Relaxed structures from a DFT study of these cases:
- an O vacancy with added S near the interface of amorphous SiO2 on amorphous InGaZnO4
- an O vacancy near the interface of amorphous SiO2 on amorphous InGaZnO4

They can include metastable forms and reference structures, such as a clean host or a free molecule. Learned potentials proposed many of the starting structures, and made any amorphous part.

A periodic cell (Ga20In20O149SSi35Zn20, charge +4), relaxed in r2SCAN:
245
Lattice="11 0 0 0 11 0 0 0 26.3236" pbc="T T T"
Si 9.271 10.075 0.109
O 7.588 9.951 0.198
O 4.686 10.242 0.186
O 6.709 1.881 0.368
O 9.711 0.545 0.506
O 4.641 3.738 0.542
Zn 0.45 5.795 0.549
O 1.555 7.462 0.497
Zn 8.805 2.16 0.606
Ga 6.255 0.156 0.713
O 2.171 2.492 0.726
O 2.01 10.375 0.799
In 5.403 5.775 0.87
O 9.533 6.013 0.976
O 6.6 7.473 1.167
O 9.985 9.042 1.172
Ga 0.948 8.766 1.821
Zn 3.031 3.873 1.938
In 8.59 7.569 1.857
In 1.879 1.002 2.169
O 9.061 3.228 2.194
O 1.089 4.739 2.161
O 6.075 10.845 2.503
Zn 4.625 9.421 2.564
O 4.326 5.422 2.659
Ga 10.727 3.627 2.832
O 2.782 8.478 2.791
O 0.042 7.501 3.045
O 6.043 2.892 3.182
O 0.75 10.251 3.151
O 0.466 2.03 3.325
O 3.513 10.973 3.276
Zn 7.88 2.504 3.499
O 3.17 2.588 3.465
O 8.201 8.616 3.638
Zn 3.73 7.021 3.694
Ga 5.587 4.568 3.765
Zn 0.88 5.929 3.824
Zn 7.428 10.346 3.84
O 7.049 5.692 3.886
In 5.026 1.259 3.968
Ga 2.292 9.841 4.099
O 5.198 8.274 4.208
O 8.584 0.865 4.28
O 10.422 4.547 4.473
In 10.688 0.634 4.671
In 10.036 8.219 4.714
Zn 6.896 7.484 4.824
O 2.464 6.188 4.929
Ga 2.59 2.257 5.185
In 8.474 4.989 5.299
O 6.194 10.961 5.262
O 1.783 0.616 5.425
O 4.833 4.659 5.455
O 7.352 3.219 5.604
O 2.739 9.062 5.67
O 8.626 7.015 5.756
O 10.608 9.86 5.752
O 4.3 1.949 5.935
Zn 5.05 9.392 5.897
O 0.251 7.041 6.074
O 1.894 3.609 6.316
Zn 10.888 3.685 6.282
Ga 3.204 5.015 6.263
In 7.946 1.277 6.386
O 10.145 1.879 6.358
Ga 1.978 7.56 6.433
Ga 5.689 3.556 6.716
O 6.266 8.02 6.846
O 9.483 4.828 7.239
In 2.072 10.528 7.243
O 3.261 6.515 7.37
Ga 10.107 6.638 7.489
O 4.311 10.196 7.531
O 8.189 10.535 7.513
O 6.193 1.926 7.635
Zn 10.05 9.838 7.589
Ga 4.573 1.02 7.663
O 6.527 4.946 7.782
O 4.016 3.984 7.907
Ga 7.555 8.832 7.905
Zn 5.344 6.662 7.966
O 1.619 8.639 8.107
O 9.266 8.11 8.24
O 2.794 1.311 8.267
Zn 10.394 1.701 8.373
Ga 2.428 3.108 8.438
O 0.33 0.003 8.453
O 8.534 2.299 8.515
Ga 7.986 4.098 8.613
O 0.522 6.152 8.723
O 0.599 3.254 8.852
Ga 6.873 1.554 9.446
In 2.398 7.059 9.356
O 4.497 7.643 9.479
O 5.114 0.743 9.626
O 6.937 9.082 9.641
Ga 10.856 4.743 9.662
In 4.856 9.645 9.73
Zn 4.947 4.228 9.803
O 9.02 5.08 9.815
Zn 0.914 9.666 9.896
O 6.704 3.335 10.101
O 3.173 3.121 10.268
O 2.813 10.134 10.496
O 3.505 5.649 10.577
In 3.111 1.145 10.762
O 6.334 5.973 10.777
O 7.641 0.759 10.931
O 10.412 10.406 10.898
Ga 8.103 6.218 10.951
O 1.442 8.09 11.022
In 8.409 9.768 10.951
O 0.488 5.081 11.397
Ga 4.81 6.767 11.375
O 9.857 2.462 11.517
Zn 2.422 4.364 11.528
O 9.13 7.62 11.5
Ga 10.704 0.874 11.996
In 7.814 2.614 11.985
O 4.771 8.534 12.05
O 1.418 1.614 12.197
In 0.179 7.062 12.283
O 4.016 0.458 12.49
Zn 10.862 3.713 12.609
In 2.78 9.178 12.629
O 5.857 2.588 12.836
O 7.523 9.547 12.859
S 8.158 5.103 12.988
O 4.405 5.674 13.136
Si 5.017 1.278 13.437
O 2.061 6.989 13.414
O 2.226 4.278 13.468
Zn 8.446 7.963 13.52
O 9.922 10.954 13.473
Ga 5.74 9.207 13.599
O 9.739 5.349 13.677
O 10.341 8.27 13.795
O 1.328 10.07 13.775
Si 2.932 5.728 13.903
O 5.992 0.139 14.037
Zn 7.946 0.145 14.004
O 8.302 2.043 14.091
In 1.944 2.129 14.209
Si 10.82 9.78 14.229
O 10.873 2.776 14.263
O 6.657 7.685 14.348
In 5.201 4.008 14.368
O 4.099 2.185 14.473
O 4.056 9.207 14.519
Si 9.502 2.498 15.098
Si 9.569 5.362 15.421
O 6.306 5.185 15.485
O 3.35 5.585 15.474
Si 6.876 6.66 15.616
O 8.532 6.562 15.665
O 9.017 3.906 15.766
O 10.338 9.91 15.779
O 0.006 5.625 16.062
Si 3.954 9.614 16.113
O 1.808 2.022 16.191
O 9.793 1.435 16.26
O 7.87 10.746 16.441
O 5.349 10.341 16.455
O 2.708 10.569 16.451
Si 9.486 10.917 16.722
O 4.376 3.678 16.849
Si 3.501 5.051 17.021
O 6.391 7.375 16.955
O 3.926 8.313 17.06
Si 2.353 0.956 17.248
O 6.184 1.719 17.237
Si 6.479 0.113 17.269
O 2.014 4.808 17.588
Si 0.533 5.466 17.612
Si 4.899 2.503 17.88
Si 5.054 7.468 17.866
O 3.694 1.449 18.033
O 4.35 6.012 17.996
O 0.602 6.96 18.22
O 9.831 10.688 18.262
O 1.233 0.715 18.373
O 10.503 4.543 18.449
O 6.51 10.595 18.799
Si 10.821 0.647 19.139
O 10.031 2.056 19.244
O 5.623 8.116 19.239
O 5.324 3.18 19.279
O 2.602 8.085 19.588
Si 10.298 3.564 19.736
Si 1.151 7.365 19.686
Si 5.825 9.609 19.892
O 4.303 9.995 20.303
O 3.107 3.99 20.389
O 0.153 8.389 20.439
O 1.324 6.005 20.53
O 0.091 0.026 20.589
O 0.637 3.495 20.62
Si 4.695 3.873 20.599
O 9.098 4.111 20.699
O 5.227 5.391 20.812
Si 3.305 8.842 20.849
Si 1.756 4.547 21.055
Si 0.559 9.684 21.346
O 6.668 9.68 21.261
O 4.042 7.689 21.742
O 2.143 9.598 21.672
O 5.006 2.999 21.919
Si 4.979 6.407 22.048
Si 8.819 3.934 22.282
O 6.448 6.928 22.438
O 7.557 2.978 22.537
O 1.893 4.663 22.658
O 6.052 0.804 22.816
O 10.835 9.687 22.769
Si 6.725 10.335 22.759
Si 6.1 2.401 22.939
O 8.87 7.985 22.868
O 10.163 3.392 23.002
O 8.511 5.357 23.079
O 8.315 10.556 23.059
Si 7.817 6.839 23.236
O 4.337 5.536 23.287
Si 9.406 9.424 23.41
Si 2.899 5.016 23.856
O 6.051 9.389 23.869
O 5.739 2.86 24.466
Si 10.582 3.386 24.564
O 2.331 6.292 24.707
O 0.741 2.3 24.832
O 2.963 3.658 24.765
O 7.543 6.902 24.852
O 9.643 9.434 25.005
O 2.83 9.05 25.064
O 2.996 0.878 25.164
O 10.892 4.888 25.169
O 9.155 3.127 25.344
Si 2.256 2.336 25.422
In 8.702 5.242 25.586
In 6.16 8.422 25.626
Si 2.745 7.528 25.668
Si 3.111 10.422 25.91
Si 5.932 3.191 26.032
O 4.302 7.238 26.141
O 6.88 4.516 26.279

A periodic cell (Ga20In20O149SSi35Zn20, charge +3, net moment 1 μB), relaxed in r2SCAN:
245
Lattice="11 0 0 0 11 0 0 0 26.3236" pbc="T T T"
Si 9.34 10.031 0.129
O 4.763 10.219 0.096
O 7.648 9.906 0.245
O 6.77 1.839 0.378
O 9.814 0.491 0.486
Zn 8.895 2.092 0.516
O 4.684 3.663 0.55
O 1.597 7.428 0.488
Zn 0.465 5.769 0.58
Ga 6.302 0.113 0.724
O 2.183 2.45 0.741
O 2.101 10.347 0.808
In 5.413 5.725 0.858
O 9.551 5.987 0.985
O 6.588 7.437 1.149
O 10.041 8.979 1.181
In 8.578 7.552 1.798
Ga 0.986 8.702 1.838
Zn 3.05 3.826 1.947
O 9.137 3.201 2.101
In 1.893 0.947 2.182
O 1.126 4.696 2.181
O 6.055 10.81 2.504
Zn 4.622 9.387 2.633
O 4.332 5.374 2.654
Ga 10.763 3.569 2.823
O 2.773 8.443 2.821
O 0.113 7.415 3.04
O 6.07 2.835 3.192
O 0.754 10.204 3.152
Zn 7.902 2.374 3.257
O 3.503 10.936 3.341
O 0.522 1.997 3.381
O 3.204 2.563 3.485
O 8.2 8.534 3.614
Zn 3.742 6.979 3.703
Ga 5.578 4.501 3.77
O 7.039 5.634 3.841
Zn 7.428 10.274 3.819
Zn 0.935 5.857 3.852
In 5.031 1.225 4.001
Ga 2.275 9.796 4.144
O 8.582 0.823 4.19
O 5.176 8.256 4.231
O 10.442 4.474 4.485
In 10.046 8.149 4.628
In 10.655 0.581 4.665
Zn 6.874 7.417 4.762
O 2.503 6.156 4.979
Ga 2.554 2.187 5.171
In 8.458 4.863 5.18
O 6.222 10.936 5.285
O 1.731 0.56 5.462
O 4.85 4.638 5.476
O 7.29 3.205 5.675
O 8.689 6.9 5.73
O 2.722 9.026 5.731
O 10.571 9.767 5.706
O 4.254 1.874 5.943
Zn 5.052 9.377 5.913
O 0.291 6.978 6.085
In 7.847 1.213 6.289
O 1.864 3.554 6.33
Zn 10.831 3.569 6.304
Ga 3.209 4.963 6.277
O 10.02 1.798 6.362
Ga 1.986 7.523 6.51
Ga 5.727 3.583 6.774
O 6.238 7.988 6.865
O 9.395 4.73 7.237
Ga 9.928 6.524 7.197
In 2.08 10.482 7.294
O 3.186 6.423 7.493
Zn 10.047 9.854 7.524
O 8.216 10.477 7.464
O 4.317 10.189 7.593
Ga 4.557 1.029 7.67
O 6.191 1.918 7.673
O 4 3.921 7.875
O 6.48 4.986 7.898
Ga 7.447 8.874 7.911
Zn 5.277 6.666 7.97
O 1.6 8.56 8.186
O 2.769 1.301 8.29
O 9.111 7.896 8.292
Zn 10.285 1.627 8.37
Ga 2.352 3.091 8.355
O 0.323 10.966 8.397
O 8.491 2.36 8.703
Ga 7.986 4.175 8.695
O 0.518 3.24 8.779
O 0.15 6.258 9.046
Ga 6.816 1.672 9.533
In 2.337 7.052 9.488
O 4.557 7.65 9.57
O 6.945 9.207 9.65
O 5.074 0.823 9.678
Zn 4.784 4.213 9.765
In 4.848 9.714 9.769
Ga 10.805 4.522 9.871
Ga 9.515 6.935 9.855
O 8.987 5.122 9.984
Zn 0.864 9.755 9.983
O 3.045 3.191 10.214
O 6.559 3.463 10.181
O 2.743 10.203 10.452
O 3.587 5.659 10.643
In 3.036 1.217 10.675
O 10.323 10.686 10.794
In 8.374 9.986 10.942
O 7.544 0.957 11.112
O 1.552 8.104 11.264
Ga 4.679 7.01 11.443
O 9.398 7.793 11.406
O 9.738 2.809 11.527
O 0.649 5.042 11.465
Zn 2.494 4.358 11.644
O 6.257 5.924 11.674
Ga 10.566 1.165 11.874
O 4.837 8.894 11.907
In 7.625 2.905 12.044
O 1.344 1.696 12.124
O 3.88 0.52 12.464
In 0.247 7.056 12.543
In 2.799 9.448 12.581
Zn 10.72 3.952 12.792
S 7.246 5.591 12.802
O 7.561 9.56 12.808
O 5.606 2.696 12.981
O 4.206 6.732 13.218
Zn 8.477 7.942 13.337
O 9.907 0.189 13.406
Si 4.881 1.28 13.467
O 2.903 4.48 13.535
Ga 5.728 9.35 13.526
O 10.032 5.611 13.636
Zn 7.932 0.291 13.785
O 10.306 8.529 13.766
O 1.323 10.365 13.835
O 5.989 0.208 13.934
O 8.228 2.21 14.03
Si 3.009 6.081 14.043
O 1.701 6.95 14.008
In 1.73 1.558 14.222
Si 10.764 10.01 14.186
O 10.874 2.771 14.284
O 6.435 5.39 14.339
O 6.574 8.045 14.546
O 3.994 9.396 14.466
O 3.892 1.895 14.627
In 4.705 3.856 14.564
Si 9.436 2.639 15.054
Si 9.665 5.533 15.219
Si 6.884 6.734 15.373
O 8.506 6.668 15.44
O 8.983 4.114 15.565
O 3.646 5.709 15.557
O 10.383 10.194 15.746
O 10.941 5.746 16.144
Si 3.988 9.619 16.092
O 1.623 1.787 16.209
O 9.588 1.65 16.309
O 5.352 10.4 16.429
O 7.873 10.775 16.441
O 2.724 10.436 16.648
Si 9.458 0.09 16.716
O 4.47 3.767 16.826
O 6.252 6.625 16.822
O 4.136 8.217 16.881
Si 3.495 5.111 17.087
Si 6.496 0.148 17.24
O 6.19 1.757 17.201
Si 2.316 0.877 17.317
O 1.985 4.764 17.464
Si 0.504 5.457 17.622
Si 5.12 7.325 17.796
Si 4.918 2.512 17.871
O 3.668 1.53 17.972
O 4.2 6.036 18.191
O 9.857 10.763 18.227
O 0.65 6.917 18.282
O 10.525 4.5 18.468
O 1.307 0.682 18.555
O 6.544 10.65 18.774
O 5.855 8.105 19.005
Si 10.835 0.623 19.206
O 10.05 2.032 19.317
O 5.35 3.193 19.255
O 2.651 8.064 19.569
Si 1.221 7.32 19.73
Si 10.325 3.546 19.77
Si 5.934 9.559 19.807
O 4.399 9.89 20.198
O 3.153 3.918 20.404
O 0.225 8.325 20.5
O 0.68 3.473 20.624
Si 4.742 3.838 20.617
O 1.437 5.968 20.568
O 0.018 10.941 20.643
O 9.131 4.117 20.719
O 5.263 5.357 20.821
Si 3.368 8.816 20.82
Si 1.813 4.494 21.081
O 6.75 9.601 21.189
Si 0.613 9.64 21.385
O 2.223 9.624 21.619
O 4.108 7.664 21.71
O 5.085 2.941 21.906
Si 5.026 6.374 22.062
Si 8.869 3.913 22.306
O 6.498 6.88 22.44
O 7.624 2.931 22.544
O 6.147 0.736 22.742
O 1.943 4.586 22.678
Si 6.829 10.266 22.698
O 10.948 9.592 22.835
Si 6.174 2.329 22.934
O 8.932 7.931 22.863
O 10.241 3.397 22.983
O 8.422 10.499 22.971
O 8.539 5.322 23.101
O 4.369 5.502 23.286
Si 7.861 6.81 23.259
Si 9.478 9.366 23.418
O 6.172 9.326 23.817
Si 2.929 4.993 23.877
O 5.782 2.754 24.461
Si 10.626 3.383 24.561
O 2.353 6.301 24.657
O 0.778 2.283 24.824
O 2.997 3.654 24.807
O 7.584 6.88 24.866
O 2.862 9.034 25.049
O 9.652 9.374 25.013
O 3.03 0.866 25.156
O 10.946 4.861 25.194
O 9.168 3.102 25.266
Si 2.282 2.315 25.438
In 8.741 5.195 25.609
In 6.183 8.409 25.614
Si 2.771 7.51 25.651
Si 3.167 10.405 25.895
Si 5.972 3.133 26.027
O 4.326 7.195 26.106
O 6.888 4.484 26.23

A periodic cell (Ga20In20O149SSi35Zn20, charge +4, net moment 2 μB), relaxed in r2SCAN:
245
Lattice="11 0 0 0 11 0 0 0 26.3236" pbc="T T T"
Si 9.302 10.06 0.12
O 4.745 10.246 0.122
O 7.622 9.951 0.225
O 6.752 1.878 0.364
O 9.764 0.531 0.501
O 1.571 7.461 0.508
Zn 8.852 2.142 0.563
O 4.684 3.723 0.551
Zn 0.464 5.793 0.58
Ga 6.279 0.155 0.723
O 2.196 2.495 0.737
O 2.086 10.388 0.81
In 5.419 5.769 0.873
O 9.545 6.003 0.978
O 6.619 7.462 1.154
O 10.008 9.031 1.191
In 8.601 7.563 1.855
Ga 0.967 8.729 1.865
Zn 3.054 3.86 1.956
In 1.912 0.988 2.179
O 9.1 3.202 2.159
O 1.094 4.722 2.189
O 6.061 10.832 2.507
Zn 4.614 9.401 2.627
O 4.333 5.407 2.669
O 2.743 8.461 2.83
Ga 10.739 3.6 2.851
O 0.036 7.455 3.068
O 0.756 10.248 3.138
O 6.045 2.869 3.193
O 3.512 10.948 3.337
O 0.503 2.02 3.366
Zn 7.879 2.446 3.394
O 3.181 2.566 3.482
Zn 3.711 7.003 3.721
O 8.191 8.536 3.668
Ga 5.579 4.539 3.784
Zn 7.423 10.283 3.822
O 7.049 5.653 3.912
Zn 0.881 5.888 3.853
In 5.036 1.236 3.993
O 8.57 0.834 4.215
O 5.167 8.269 4.226
Ga 2.265 9.831 4.15
O 10.401 4.483 4.514
In 10.653 0.583 4.619
In 10.002 8.111 4.741
Zn 6.864 7.435 4.825
O 2.454 6.147 4.965
Ga 2.56 2.185 5.181
In 8.442 4.925 5.314
O 6.221 10.946 5.288
O 1.743 0.553 5.453
O 4.823 4.635 5.479
O 7.3 3.182 5.65
O 2.718 9.015 5.707
O 10.599 9.79 5.69
O 4.27 1.891 5.945
O 8.661 6.936 5.882
Zn 5.046 9.374 5.913
O 0.241 6.991 6.136
In 7.847 1.197 6.332
O 1.844 3.534 6.327
Zn 10.815 3.526 6.3
Ga 3.169 4.95 6.264
O 10.037 1.721 6.399
Ga 1.961 7.52 6.496
Ga 5.688 3.531 6.742
O 6.21 7.978 6.863
O 9.42 4.673 7.277
In 2.091 10.456 7.291
O 3.231 6.43 7.43
Ga 10.03 6.481 7.443
Zn 10.028 10.149 7.439
O 8.166 10.364 7.456
O 4.32 10.164 7.58
Ga 4.55 0.996 7.678
O 6.176 1.886 7.667
O 3.971 3.902 7.872
O 6.493 4.922 7.858
Zn 5.253 6.607 7.888
Ga 7.473 8.741 7.957
O 1.633 8.56 8.143
O 2.771 1.273 8.282
Ga 2.348 3.059 8.39
O 0.361 10.979 8.448
Zn 10.33 1.662 8.459
O 8.845 7.534 8.529
O 8.473 2.248 8.64
Ga 7.984 4.069 8.675
O 0.533 3.201 8.839
O 0.431 6.11 8.771
In 2.345 7.004 9.419
Ga 6.808 1.59 9.526
O 4.576 7.619 9.505
O 5.068 0.756 9.669
Zn 4.796 4.117 9.739
O 6.975 9.066 9.732
Ga 10.871 4.67 9.753
In 4.846 9.665 9.796
O 9.011 5.027 9.951
Zn 0.829 9.671 9.972
O 6.575 3.393 10.134
O 3.076 3.115 10.237
Ga 8.467 6.797 10.194
O 2.754 10.112 10.47
O 3.641 5.608 10.577
In 2.984 1.133 10.701
O 10.287 10.609 10.801
O 7.507 0.85 11.079
O 6.715 6.22 11.117
O 1.416 8.061 11.074
In 8.363 9.902 11.096
Ga 4.814 6.927 11.316
O 0.679 5.017 11.398
O 9.23 7.702 11.535
O 9.659 2.683 11.557
Zn 2.534 4.34 11.633
Ga 10.524 1.073 11.913
O 4.814 8.767 11.934
O 1.303 1.629 12.065
In 7.587 2.763 12.073
In 0.228 7.007 12.42
O 3.786 0.454 12.515
S 7.234 5.503 12.52
In 2.76 9.261 12.624
Zn 10.721 3.877 12.682
O 5.591 2.6 12.899
O 7.584 9.5 12.979
O 4.591 6.337 13.078
O 9.875 0.081 13.427
Si 4.856 1.217 13.447
O 2.892 4.48 13.534
O 2.114 7.176 13.521
O 10.188 5.555 13.6
Zn 8.502 7.888 13.564
Ga 5.733 9.22 13.577
O 10.415 8.437 13.773
O 1.332 10.326 13.832
O 5.95 0.13 13.889
Si 3.221 6.078 13.905
Zn 7.898 0.211 14.041
O 8.231 2.146 14.079
In 1.783 1.51 14.152
O 10.903 2.672 14.174
Si 10.784 9.941 14.203
In 4.809 3.844 14.537
O 6.511 7.805 14.505
O 4.013 9.279 14.5
O 3.919 1.91 14.609
O 6.43 5.07 14.838
Si 9.506 2.59 15.021
Si 9.737 5.511 15.166
O 8.522 6.606 15.29
Si 6.856 6.529 15.429
O 9.14 4.073 15.548
O 3.605 5.862 15.509
O 10.354 10.1 15.76
O 1.655 1.772 16.143
O 10.97 5.85 16.118
Si 4.024 9.609 16.112
O 9.702 1.608 16.276
O 5.36 10.468 16.375
O 7.87 10.849 16.389
O 2.742 10.43 16.629
Si 9.478 0.071 16.711
O 4.401 3.805 16.778
Si 3.504 5.203 17.019
O 6.447 6.778 16.956
O 4.228 8.272 16.975
Si 6.482 0.204 17.226
O 6.169 1.81 17.197
Si 2.328 0.876 17.282
O 2 4.872 17.444
Si 0.515 5.544 17.605
Si 4.879 2.578 17.835
O 3.655 1.556 17.947
Si 5.22 7.353 17.857
O 4.273 6.053 18.144
O 9.824 10.783 18.241
O 0.634 6.996 18.288
O 10.543 4.569 18.447
O 1.276 0.7 18.485
O 6.545 10.659 18.741
O 5.866 8.118 19.129
Si 10.823 0.672 19.181
O 5.302 3.256 19.224
O 10.06 2.094 19.272
O 2.646 8.113 19.582
Si 10.328 3.607 19.741
Si 1.206 7.388 19.736
Si 5.937 9.61 19.828
O 4.4 9.957 20.206
O 3.13 3.994 20.417
O 0.216 8.406 20.501
O 0.036 0.026 20.631
O 0.663 3.532 20.629
Si 4.721 3.902 20.594
O 1.398 6.036 20.586
O 9.13 4.161 20.703
O 5.254 5.417 20.811
Si 3.367 8.878 20.821
Si 1.788 4.562 21.088
O 6.755 9.7 21.208
Si 0.615 9.719 21.378
O 2.222 9.691 21.622
O 4.101 7.73 21.724
O 5.077 3 21.882
Si 5.016 6.434 22.049
Si 8.861 3.963 22.287
O 6.494 6.932 22.431
O 7.609 2.998 22.544
O 1.917 4.647 22.692
Si 6.813 10.338 22.722
O 6.127 0.804 22.779
O 10.935 9.682 22.826
Si 6.155 2.401 22.924
O 8.929 7.997 22.857
O 10.211 3.419 22.994
O 8.404 10.569 23.016
O 8.552 5.378 23.096
Si 7.86 6.868 23.238
O 4.358 5.562 23.28
Si 9.473 9.431 23.412
O 6.153 9.382 23.831
Si 2.931 5.032 23.873
O 5.772 2.842 24.453
Si 10.63 3.405 24.555
O 2.353 6.31 24.709
O 0.787 2.321 24.826
O 3.009 3.681 24.791
O 7.581 6.93 24.85
O 9.66 9.421 25.014
O 2.849 9.059 25.065
O 3.034 0.896 25.16
O 10.926 4.904 25.176
O 9.201 3.14 25.329
Si 2.297 2.35 25.433
In 8.723 5.256 25.576
In 6.179 8.442 25.616
Si 2.763 7.541 25.679
Si 3.155 10.435 25.901
Si 5.966 3.185 26.021
O 4.319 7.244 26.149
O 6.902 4.521 26.249

A periodic cell (Ga20In20O149SSi35Zn20, charge +2), relaxed in r2SCAN:
245
Lattice="11 0 0 0 11 0 0 0 26.3236" pbc="T T T"
O 4.747 10.264 0.104
O 7.626 9.948 0.245
Si 9.317 10.065 0.151
O 6.726 1.879 0.348
O 9.775 0.532 0.498
Zn 8.847 2.135 0.546
O 1.566 7.465 0.513
O 4.661 3.73 0.55
Zn 0.456 5.785 0.579
Ga 6.282 0.157 0.727
O 2.179 2.487 0.737
O 2.1 10.398 0.809
In 5.407 5.776 0.889
O 9.545 6.006 0.999
O 6.616 7.463 1.165
O 10.012 9.019 1.215
In 8.604 7.56 1.867
Ga 0.945 8.714 1.884
Zn 3.039 3.855 1.956
In 1.915 0.981 2.186
O 9.095 3.195 2.154
O 1.095 4.711 2.187
O 6.062 10.818 2.506
Zn 4.615 9.386 2.646
O 4.323 5.4 2.675
Ga 10.729 3.584 2.839
O 2.734 8.451 2.834
O 0.037 7.444 3.091
O 0.765 10.25 3.129
O 6.048 2.85 3.174
O 3.518 10.933 3.344
O 0.524 2.024 3.386
Zn 7.891 2.431 3.399
O 3.195 2.551 3.472
Zn 3.696 6.994 3.736
O 8.186 8.521 3.68
Ga 5.576 4.515 3.773
Zn 7.425 10.269 3.829
O 7.041 5.633 3.906
Zn 0.871 5.865 3.86
In 5.046 1.222 3.994
O 8.581 0.808 4.218
O 5.165 8.245 4.223
Ga 2.262 9.824 4.16
O 10.401 4.474 4.502
In 10.66 0.569 4.612
Zn 6.859 7.411 4.837
In 9.992 8.087 4.763
O 2.443 6.129 4.971
Ga 2.57 2.172 5.173
In 8.436 4.905 5.309
O 6.217 10.931 5.286
O 1.766 0.534 5.447
O 4.813 4.602 5.46
O 7.304 3.144 5.621
O 2.722 8.987 5.705
O 10.665 9.763 5.666
O 4.282 1.883 5.945
O 8.647 6.914 5.88
Zn 5.057 9.357 5.915
O 0.23 6.974 6.16
In 7.863 1.172 6.336
O 1.853 3.516 6.315
Zn 10.829 3.505 6.282
Ga 3.173 4.934 6.268
O 10.059 1.699 6.387
Ga 1.955 7.5 6.511
Ga 5.684 3.494 6.721
O 6.208 7.955 6.857
O 9.433 4.636 7.237
In 2.12 10.435 7.288
O 3.242 6.414 7.428
Zn 10.068 10.12 7.413
O 8.211 10.29 7.354
Ga 10.033 6.442 7.477
O 4.326 10.147 7.583
Ga 4.569 0.973 7.689
O 6.189 1.857 7.661
O 6.521 4.904 7.777
O 3.98 3.891 7.869
Zn 5.272 6.582 7.902
Ga 7.491 8.706 7.941
O 1.652 8.539 8.149
O 2.795 1.257 8.283
Ga 2.366 3.039 8.399
O 0.391 10.958 8.418
Zn 10.349 1.633 8.457
O 8.819 7.478 8.539
O 8.482 2.195 8.605
Ga 7.984 4.029 8.629
O 0.553 3.168 8.828
O 0.464 6.06 8.76
In 2.373 6.981 9.434
O 4.594 7.592 9.512
Ga 6.825 1.563 9.553
O 5.09 0.738 9.684
Zn 4.804 4.112 9.747
O 6.976 9.165 9.674
Ga 10.887 4.626 9.76
In 4.851 9.636 9.812
O 9.04 4.985 9.864
Zn 0.854 9.664 9.968
O 6.585 3.385 10.051
O 3.088 3.106 10.24
Ga 8.434 6.712 10.222
O 2.776 10.108 10.478
O 3.671 5.588 10.593
In 3.024 1.125 10.724
O 10.318 10.643 10.753
O 6.716 6.209 11.005
In 8.406 9.895 11.046
O 7.574 0.896 11.12
O 1.429 8.056 11.055
O 0.695 5.03 11.386
Ga 4.884 6.872 11.356
O 9.261 7.736 11.447
O 9.747 2.718 11.487
Zn 2.541 4.335 11.643
Ga 10.566 1.102 11.879
O 4.818 8.729 11.95
In 7.655 2.924 12.013
O 1.351 1.623 12.068
In 0.212 7.029 12.391
O 3.817 0.442 12.536
S 7.327 5.44 12.459
In 2.769 9.244 12.642
Zn 10.732 3.906 12.693
O 5.622 2.596 12.834
O 7.57 9.486 12.902
O 4.552 6.296 13.121
O 9.882 0.096 13.364
Si 4.888 1.242 13.444
O 2.836 4.487 13.55
O 2.087 7.208 13.514
Zn 8.444 7.808 13.465
O 10.286 5.574 13.636
Ga 5.75 9.219 13.584
O 10.364 8.45 13.724
Zn 7.899 0.282 13.783
O 1.317 10.318 13.82
O 5.967 0.138 13.905
Si 3.163 6.086 13.925
O 8.253 2.188 14.014
O 10.914 2.653 14.148
In 1.819 1.528 14.161
Si 10.757 9.944 14.165
In 4.892 3.938 14.407
O 6.532 7.782 14.465
O 4.027 9.279 14.516
O 3.961 1.984 14.578
Si 9.513 2.59 14.989
O 6.341 5.085 15.194
Si 9.76 5.526 15.174
O 8.534 6.599 15.289
O 9.178 4.075 15.53
O 3.498 5.921 15.532
Si 6.867 6.566 15.486
O 10.306 10.105 15.715
O 1.639 1.785 16.141
Si 4.014 9.629 16.123
O 9.666 1.603 16.245
O 10.977 5.864 16.153
O 5.338 10.497 16.399
O 7.847 10.833 16.484
O 2.72 10.45 16.609
Si 9.451 0.068 16.693
O 4.336 3.805 16.768
Si 3.514 5.225 17.015
O 6.546 7.041 16.995
O 4.192 8.314 17.026
O 6.163 1.838 17.206
Si 6.459 0.23 17.256
Si 2.324 0.9 17.27
O 2.02 4.942 17.535
Si 0.518 5.57 17.637
Si 4.856 2.608 17.807
O 3.661 1.552 17.945
Si 5.241 7.419 17.87
O 4.367 6.06 18.099
O 9.87 10.78 18.21
O 0.58 7.025 18.328
O 1.308 0.716 18.509
O 10.549 4.575 18.464
O 6.468 10.708 18.789
Si 10.843 0.672 19.164
O 5.278 3.281 19.21
O 5.804 8.156 19.203
O 10.068 2.09 19.262
O 2.61 8.123 19.624
Si 10.33 3.599 19.741
Si 1.167 7.399 19.772
Si 5.888 9.652 19.875
O 4.354 9.985 20.288
O 3.12 4.018 20.432
O 0.025 0.027 20.624
O 0.659 3.524 20.64
Si 4.713 3.917 20.584
O 1.361 6.039 20.607
O 0.178 8.405 20.552
O 9.124 4.146 20.698
O 5.245 5.431 20.821
Si 3.332 8.882 20.867
Si 1.772 4.568 21.1
O 6.73 9.74 21.243
Si 0.579 9.732 21.405
O 2.182 9.683 21.673
O 4.065 7.724 21.761
O 5.076 3.009 21.869
Si 4.999 6.436 22.067
Si 8.857 3.969 22.285
O 7.603 3.001 22.54
O 6.47 6.948 22.453
O 1.902 4.657 22.701
O 6.101 0.825 22.825
O 10.892 9.723 22.847
Si 6.784 10.357 22.763
Si 6.144 2.424 22.931
O 8.899 8.017 22.87
O 10.209 3.44 22.993
O 8.538 5.392 23.063
O 8.371 10.585 23.075
Si 7.847 6.869 23.247
O 4.348 5.548 23.289
Si 9.443 9.443 23.451
Si 2.914 5.035 23.885
O 6.117 9.39 23.856
O 5.758 2.891 24.45
Si 10.598 3.423 24.569
O 2.356 6.326 24.71
O 0.755 2.326 24.832
O 2.982 3.682 24.797
O 7.574 6.916 24.859
O 9.65 9.393 25.045
O 3.014 0.902 25.144
O 2.845 9.065 25.066
O 10.924 4.907 25.189
O 9.151 3.147 25.295
Si 2.265 2.35 25.433
In 8.723 5.246 25.613
In 6.188 8.446 25.637
Si 2.757 7.551 25.69
Si 3.156 10.446 25.896
Si 5.949 3.198 26.028
O 4.313 7.255 26.164
O 6.884 4.53 26.273
